Relaxed surfaces of OsSiGe (Cmce)

Miller indices refer to the conventional cell with roughly a = 10.4 Å, b = 8.3 Å, c = 8.4 Å. A slab's termination, or an adsorbate's site, needn't be the most stable one. Unless it was free, the lattice is the bulk crystal's, which may come from another functional.

A (110) slab (16 Ge, 16 Os and 16 Si atoms), relaxed in r2SCAN:
48
Lattice="6.6274 0 0 0 8.4079 0 0 0 26.2867" pbc="T T F"
Ge 0.687 3.733 7.321
Si 3.873 2.304 7.513
Ge 0.998 7.911 7.513
Si 4.339 6.115 7.865
Os 6.104 1.56 8.003
Os 3.381 0.041 8.154
Os 2.81 4.245 8.517
Os 0.124 5.79 8.704
Si 1.796 1.925 8.773
Ge 5.249 3.818 8.932
Ge 5.548 7.902 9.27
Si 2.335 6.555 9.397
Si 6.388 1.922 10.41
Ge 3.227 0.496 10.549
Ge 3.51 4.711 10.863
Si 0.267 6.497 11.03
Os 2.022 2.673 11.144
Os 5.921 4.199 11.32
Os 5.368 0 11.739
Os 2.637 6.878 11.928
Si 4.388 2.295 12.002
Ge 1.14 0.495 12.179
Ge 1.43 4.705 12.528
Si 4.895 6.115 12.633
Si 2.312 2.293 13.653
Ge 5.777 3.703 13.759
Ge 6.067 7.913 14.108
Si 2.82 6.113 14.285
Os 4.57 1.53 14.359
Os 1.839 0 14.548
Os 1.286 4.209 14.966
Os 5.185 5.735 15.142
Si 0.313 1.911 15.257
Ge 3.697 3.697 15.423
Ge 3.98 7.912 15.738
Si 0.819 6.486 15.876
Si 4.873 1.853 16.89
Ge 1.66 0.506 17.016
Ge 1.958 4.59 17.355
Si 5.412 6.482 17.514
Os 0.455 2.618 17.583
Os 4.397 4.163 17.77
Os 3.826 8.367 18.133
Os 1.103 6.848 18.284
Si 2.868 2.293 18.421
Ge 6.21 0.496 18.774
Si 3.335 6.104 18.773
Ge 6.521 4.675 18.965

A (101) slab (32 Ge, 32 Os and 32 Si atoms), relaxed in r2SCAN:
96
Lattice="8.2344 0 0 0 13.3633 0 0 0 26.5491" pbc="T T F"
Ge 6.431 0.006 7.311
Ge 1.803 6.688 7.311
Si 7.747 3.435 7.623
Si 0.488 10.116 7.623
Si 3.68 3.78 7.744
Si 4.555 10.462 7.744
Ge 1.841 0.598 7.832
Ge 6.393 7.28 7.832
Os 5.66 2.247 8.015
Os 2.575 8.929 8.015
Os 4.098 6.246 8.255
Os 4.137 12.928 8.255
Os 8.215 5.646 8.631
Os 0.019 12.328 8.631
Os 1.561 2.929 8.808
Ge 5.914 4.684 8.778
Os 6.674 9.611 8.808
Ge 2.321 11.366 8.778
Si 7.91 1.384 9.059
Si 0.325 8.066 9.059
Si 3.664 1.698 9.333
Si 4.57 8.379 9.333
Ge 2.255 5.23 9.553
Ge 5.979 11.911 9.553
Ge 5.934 2.571 10.461
Ge 2.3 9.253 10.461
Si 4.518 6.144 10.657
Si 3.716 12.826 10.657
Si 0.381 6.351 10.947
Si 7.854 13.032 10.947
Ge 2.273 3.168 11.216
Os 6.655 4.866 11.218
Ge 5.962 9.85 11.216
Os 1.579 11.548 11.218
Os 8.218 2.154 11.419
Os 0.016 8.836 11.419
Os 4.101 1.611 11.866
Os 4.134 8.292 11.866
Ge 1.823 0.584 12.066
Os 2.545 5.572 12.066
Ge 6.412 7.266 12.066
Os 5.689 12.253 12.066
Si 4.51 4.084 12.322
Si 3.725 10.765 12.322
Si 0.396 4.313 12.614
Si 7.839 10.995 12.614
Ge 6.389 1.204 12.812
Ge 1.845 7.886 12.812
Ge 6.389 5.201 13.737
Ge 1.845 11.883 13.737
Si 0.396 2.092 13.936
Si 7.839 8.774 13.936
Si 4.51 2.322 14.227
Si 3.725 9.003 14.227
Os 2.545 0.834 14.483
Ge 1.823 5.821 14.483
Os 5.689 7.515 14.483
Ge 6.412 12.503 14.483
Os 4.101 4.795 14.684
Os 4.134 11.477 14.684
Os 8.218 4.251 15.13
Os 0.016 10.933 15.13
Os 6.655 1.539 15.332
Ge 2.273 3.237 15.333
Os 1.579 8.221 15.332
Ge 5.962 9.919 15.333
Si 0.381 0.055 15.602
Si 7.854 6.737 15.602
Si 4.518 0.261 15.892
Si 3.716 6.943 15.892
Ge 5.934 3.834 16.088
Ge 2.3 10.516 16.088
Ge 2.255 1.176 16.996
Ge 5.979 7.857 16.996
Si 3.664 4.708 17.216
Si 4.57 11.39 17.216
Si 7.91 5.022 17.491
Si 0.325 11.703 17.491
Os 1.561 3.476 17.741
Os 6.674 10.158 17.741
Ge 5.914 1.721 17.772
Ge 2.321 8.403 17.772
Os 8.215 0.759 17.918
Os 0.019 7.441 17.918
Os 4.098 0.16 18.294
Os 4.137 6.841 18.294
Os 5.66 4.158 18.534
Os 2.575 10.84 18.534
Ge 1.841 5.807 18.717
Ge 6.393 12.489 18.717
Si 3.68 2.625 18.805
Si 4.555 9.307 18.805
Si 7.747 2.971 18.926
Si 0.488 9.652 18.926
Ge 6.431 6.399 19.238
Ge 1.803 13.081 19.238

A (211) slab (48 Ge, 48 Os and 48 Si atoms), relaxed in r2SCAN:
144
Lattice="11.7686 0 0 -0.2453 15.6947 0 0 0 25.1156" pbc="T T F"
Ge 10.514 3.884 7.181
Os 0.102 1.717 7.345
Ge 1.268 7.794 7.344
Ge 2.054 0.177 7.375
Ge 10.571 11.971 7.444
Si 1.254 3.874 7.545
Ge 3.75 4.254 7.606
Ge 6.823 8.213 7.615
Si 6.6 11.932 7.634
Os 5.598 14.218 7.587
Os -0.186 14.265 7.559
Si 10.101 0.165 7.793
Ge 7.088 0.655 7.815
Si 4.41 7.798 7.758
Si 10.586 8.183 7.837
Os 0.501 10.113 7.811
Ge 3.888 12.385 7.812
Os 5.072 10.085 7.862
Si 4.437 0.543 8.006
Si 7.572 4.292 8.019
Os 11.622 5.913 8.029
Si 1.393 12.419 8.004
Os 5.65 5.812 8.057
Os 5.763 2.743 8.225
Os 8.618 11.759 9.116
Ge 10.378 2.166 9.287
Os 2.767 8.58 9.321
Os 8.658 8.596 9.335
Ge 7.283 13.918 9.297
Si 9.899 13.896 9.31
Si 1.263 2.101 9.406
Ge 7.675 6.344 9.436
Si 3.789 6.178 9.528
Si 6.754 10.166 9.524
Ge 10.557 10.219 9.52
Os 9.409 4.417 9.58
Si 7.636 2.464 9.729
Si 4.554 14.328 9.719
Ge 3.812 2.577 9.762
Os 2.068 4.447 9.766
Ge 0.746 14.398 9.766
Os 8.79 0.283 9.876
Si 10.293 6.702 9.885
Ge 1.139 6.797 9.924
Si 1.417 10.646 9.917
Os 2.89 0.258 9.974
Ge 4.013 10.71 9.978
Os 2.671 12.84 10.203
Os 5.753 6.059 11.081
Ge 4.367 8.22 11.209
Os 5.766 2.921 11.334
Os 11.632 2.939 11.324
Si 6.964 8.279 11.266
Ge 7.249 12.11 11.267
Si 9.876 12.19 11.317
Ge 4.846 0.601 11.45
Si 0.957 0.619 11.484
Si 3.849 4.503 11.529
Ge 7.712 4.5 11.462
Si 1.682 8.725 11.642
Os 6.348 14.449 11.593
Os 10.719 14.503 11.613
Ge 9.571 8.743 11.654
Ge 0.69 12.624 11.732
Si 4.57 12.613 11.717
Os 11.524 10.317 11.827
Si 7.427 1.058 11.863
Ge 10.011 1.132 11.888
Si 10.271 4.977 11.854
Os 5.63 10.301 11.859
Ge 1.114 5.031 11.967
Os 11.531 7.19 12.052
Os 2.873 0.399 13.064
Ge 1.522 2.558 13.149
Ge 4.393 6.457 13.227
Si 4.133 2.612 13.261
Si 6.977 6.531 13.253
Os 2.635 12.966 13.288
Os 8.529 12.983 13.257
Ge 1.7 10.659 13.383
Si 9.589 10.671 13.399
Os 3.44 8.78 13.503
Os 7.81 8.835 13.522
Ge 4.588 14.541 13.462
Si 0.708 14.558 13.474
Si 10.555 3.086 13.586
Si 1.678 6.97 13.632
Ge 6.692 3.089 13.654
Ge 9.558 6.988 13.666
Os 2.772 4.65 13.792
Os 8.638 4.668 13.781
Si 4.283 11.094 13.798
Ge 6.909 11.174 13.848
Si 7.194 15.004 13.849
Ge 9.791 15.063 13.906
Os 8.651 1.53 14.034
Os 11.487 10.443 14.913
Os 11.514 7.331 15.142
Ge 10.146 12.574 15.138
Ge 1.496 0.792 15.192
Si 4.111 0.887 15.23
Os 5.614 7.306 15.24
Si 0.973 12.637 15.199
Os 0.568 3.142 15.35
Ge 1.644 8.886 15.349
Ge 10.592 5.012 15.354
Si 6.768 5.125 15.386
Si 9.605 8.956 15.396
Os 4.995 3.172 15.536
Si 10.615 1.411 15.587
Ge 3.602 13.064 15.595
Si 7.404 13.118 15.592
Ge 6.729 1.245 15.68
Si 1.372 5.488 15.71
Ge 4.026 5.423 15.828
Si 4.26 9.388 15.805
Ge 6.876 9.366 15.819
Os 5.5 14.688 15.781
Os 11.391 14.704 15.795
Os 5.54 11.525 15.999
Os 8.642 4.845 16.891
Os 2.782 1.676 17.087
Os 8.754 1.777 17.058
Si 6.832 3.297 17.096
Si 9.967 7.046 17.11
Si 0.997 10.865 17.112
Ge 7.316 6.934 17.301
Si 4.303 7.424 17.322
Ge 10.271 10.899 17.304
Os 1.889 13.171 17.304
Os 9.087 13.199 17.254
Si 3.572 15.1 17.278
Si 9.748 15.485 17.357
Ge 10.654 3.335 17.51
Os 8.561 9.065 17.529
Si 7.559 11.352 17.482
Ge 7.336 15.071 17.501
Si 1.381 3.715 17.571
Os 2.576 9.019 17.556
Ge 0.582 7.412 17.741
Ge 3.588 11.313 17.672
Os 2.534 5.872 17.771
Ge 1.123 15.489 17.772
Ge 3.89 3.705 17.934

A (221) slab (32 Ge, 32 Os and 32 Si atoms), relaxed in r2SCAN with the first 36 atoms held:
96
Lattice="6.6274 0 0 1.5119 18.0114 0 0 0 26.1245" pbc="T T F"
Si 4.89 1.268 11.201
Os 5.357 3.724 11.189
Os 6.085 14.377 11.164
Si 2.332 10.624 11.335
Ge 7.292 16.633 11.368
Os 2.015 6.442 11.575
Ge 5.497 11.985 11.744
Ge 1.138 4.037 11.76
Ge 3.511 8.423 12.064
Si 1.825 14.427 12.11
Si 4.383 5.772 12.245
Os 5.92 7.809 12.279
Si 2.824 0.681 12.729
Os 2.8 16.655 12.695
Si 6.894 10.037 12.864
Ge 5.208 16.041 12.91
Ge 6.069 2.416 13.214
Ge 3.222 12.479 13.23
Os 5.192 0.011 13.399
Ge 1.428 7.832 13.606
Si 6.387 13.84 13.639
Os 1.85 2.728 13.785
Si 2.318 5.185 13.774
Os 2.634 10.087 13.81
Os 4.573 4.215 14.176
Si 4.89 9.117 14.213
Os 5.357 11.574 14.201
Si 0.82 0.462 14.347
Ge 5.78 6.471 14.38
Os 2.015 14.292 14.587
Ge 3.985 1.824 14.757
Ge 1.138 11.887 14.772
Si 6.941 4.265 15.122
Ge 3.511 16.273 15.076
Si 4.383 13.622 15.257
Os 5.92 15.659 15.291
Ge 0.963 4.732 7.16
Ge 4.612 14.804 7.286
Os 0.319 2.326 7.677
Ge 2.763 10.502 7.696
Os 3.312 5.06 7.899
Si 3.878 7.353 8.032
Os 4.302 12.342 7.956
Si 7.859 16.014 7.991
Os 6.097 6.49 8.227
Ge 7.271 8.871 8.157
Si 6.425 11.419 8.282
Os 6.676 13.934 8.298
Si 2.422 2.852 8.451
Ge 2.541 13.972 8.546
Ge 5.47 4.031 8.607
Os 3.464 16.576 8.678
Ge 3.535 0.606 8.788
Si 1.765 6.588 9.082
Si 5.788 15.989 9.254
Os 7.409 17.977 9.292
Os 2.775 8.83 9.644
Si 4.371 10.793 9.736
Si 0.302 2.214 9.949
Ge 5.262 8.252 9.899
Ge 7.59 12.592 10.208
Ge 3.224 4.635 10.275
Os 6.758 10.162 10.427
Ge 1.475 0.036 10.591
Si 6.38 5.964 10.594
Si 3.776 15.319 10.718
Os 3.362 12.89 10.78
Os 2.656 2.254 10.872
Os 1.264 6.527 15.71
Si 2.849 8.551 15.745
Ge 3.631 5.88 15.939
Si 6.921 17.89 15.899
Ge 1.675 2.254 16.252
Ge 6.048 10.316 16.254
Os 5.207 7.923 16.427
Si 4.841 3.588 16.644
Ge 1.39 15.621 16.577
Si 2.325 13.073 16.75
Os 1.853 10.606 16.803
Os 2.62 17.882 16.896
Si 4.893 17.022 17.11
Os 3.833 1.364 17.167
Os 4.58 12.144 17.199
Si 0.866 8.432 17.268
Os 0.478 4.071 17.494
Ge 5.687 14.487 17.645
Si 6.305 6.278 17.837
Ge 3.973 9.734 17.77
Ge 6.197 1.755 17.965
Si 6.928 12.137 18.04
Os 4.212 5.3 18.15
Si 2.773 3.384 18.226
Ge 1.974 6.281 18.446
Os 1.378 14.254 18.638
Si 2.326 16.435 18.716
Ge 3.49 13.234 19.078
